Relaxed crystal structures

InAl3N4 (Cm), relaxed in r2SCANh:
{"group": "Cm", "cell": {"a": 11.742, "b": 3.196, "c": 5.563, "beta": 117.86}, "sites": [["In", "2a", 0, 0, 0], ["Al", "2a", 0.2444, 0, 0.5814], ["Al", "2a", 0.4968, 0, 0.5038], ["Al", "2a", 0.7547, 0, 0.0935], ["N", "2a", 0.2036, 0, 0.2048], ["N", "2a", 0.4235, 0, 0.7347], ["N", "2a", 0.6863, 0, 0.6947], ["N", "2a", 0.9377, 0, 0.2983]]}

MgHg2Te3 (Cc), relaxed in r2SCANh:
{"group": "Cc", "cell": {"a": 7.977, "b": 13.818, "c": 7.996, "beta": 109.53}, "sites": [["Mg", "4a", 0, 0.0831, 0], ["Hg", "4a", 0.0018, 0.417, 1.002], ["Hg", "4a", 0.0019, 0.2491, 0.503], ["Te", "4a", 0.3725, 0.084, 0.1256], ["Te", "4a", 0.379, 0.2518, 0.6267], ["Te", "4a", 0.3792, 0.4193, 0.1299]]}

TiMoN2 (Pmmn), relaxed in r2SCANh:
{"group": "Pmmn", "origin": 2, "cell": {"a": 2.861, "b": 5.396, "c": 4.957}, "sites": [["Ti", "2a", 0.25, 0.25, 0.0789], ["Mo", "2b", 0.25, 0.75, 0.4118], ["N", "4e", 0.25, 0.4995, 0.7503]]}

TiMoN2 (P63/mmc), relaxed in r2SCANh:
{"group": "P6_3/mmc", "cell": {"a": 2.917, "c": 10.485}, "sites": [["Ti", "2a", 0, 0, 0], ["Mo", "2d", "1/3", "2/3", 0.75], ["N", "4f", "1/3", "2/3", 0.1215]]}

TiMoN2 (P-6m2), no spin, relaxed in r2SCANh:
{"group": "P-6m2", "cell": {"a": 2.859, "c": 5.439}, "sites": [["Ti", "1c", "1/3", "2/3", 0], ["Mo", "1f", "2/3", "1/3", 0.5], ["N", "2g", 0, 0, 0.2562]]}

Li2ThTe3 (C2/m), relaxed in r2SCANh:
{"group": "C2/m", "cell": {"a": 7.659, "b": 13.281, "c": 7.497, "beta": 109.92}, "sites": [["Li", "2a", 0, 0, 0], ["Li", "2d", 0, 0.5, 0.5], ["Li", "4g", 0, 0.3263, 0], ["Th", "4h", 0, 0.166, 0.5], ["Te", "4i", 0.2502, 0, 0.7585], ["Te", "8j", 0.251, 0.3331, 0.7541]]}

Li2ThTe3 (C2/m), relaxed in HSEsol:
{"group": "C2/m", "cell": {"a": 7.546, "b": 13.081, "c": 7.364, "beta": 110}, "sites": [["Li", "2a", 0, 0, 0], ["Li", "2d", 0, 0.5, 0.5], ["Li", "4g", 0, 0.3268, 0], ["Th", "4h", 0, 0.1661, 0.5], ["Te", "4i", 0.2542, 0, 0.7613], ["Te", "8j", 0.2507, 0.3344, 0.757]]}

LiCaSb (Pnma), relaxed in r2SCANh:
{"group": "Pnma", "cell": {"a": 7.642, "b": 4.631, "c": 8.325}, "sites": [["Li", "4c", 0.1512, 0.25, 0.0719], ["Ca", "4c", 0.0108, 0.25, 0.7025], ["Sb", "4c", 0.2689, 0.25, 0.4003]]}

MgHg2Te3 (Imm2), relaxed in r2SCANh:
{"group": "Imm2", "cell": {"a": 4.625, "b": 13.826, "c": 6.492}, "sites": [["Mg", "2a", 0, 0, 0], ["Hg", "4d", 0, 0.3334, 0.0036], ["Te", "2b", 0, 0.5, 0.2601], ["Te", "4d", 0, 0.1646, 0.2506]]}

HgTe (F-43m), no spin, relaxed in r2SCANh:
{"group": "F-43m", "cell": {"a": 6.551}, "sites": [["Hg", "4a", 0, 0, 0], ["Te", "4c", 0.25, 0.25, 0.25]]}
